Relaxed surfaces of MgZrIr2Sb2 (P-4m2)

Miller indices refer to the conventional cell with roughly a = 4.4 Å, c = 12.7 Å. A slab's termination, or an adsorbate's site, needn't be the most stable one. Unless it was free, the lattice is the bulk crystal's, which may come from another functional.

A (001) slab with C added as an adsorbate (CIr8Mg4Sb8Zr4), relaxed in RPBE with the first 17 atoms held:
25
Lattice="6.3743 0 0 0 6.3743 0 0 0 27.6932" pbc="T T F"
Ir 0 0 6.493
Sb 4.827 1.547 7.844
Sb 1.547 4.827 7.844
Mg 1.581 1.581 7.867
Mg 4.793 4.793 7.867
Ir 3.187 0 9.43
Ir 0 3.187 9.43
Sb 1.598 1.598 10.99
Zr 4.78 1.594 10.99
Zr 1.594 4.78 10.99
Sb 4.777 4.777 10.99
Ir 0 0 12.597
Ir 3.187 3.187 12.596
Zr 1.593 1.593 14.203
Sb 4.785 1.589 14.203
Sb 1.589 4.785 14.203
Zr 4.782 4.782 14.203
Ir 3.187 0 15.736
Ir 0 3.187 15.736
Mg 4.934 1.44 17.391
Sb 1.51 1.511 17.366
Mg 1.439 4.936 17.391
Sb 4.864 4.864 17.367
Ir 3.186 3.188 18.511
C 3.184 3.19 20.215
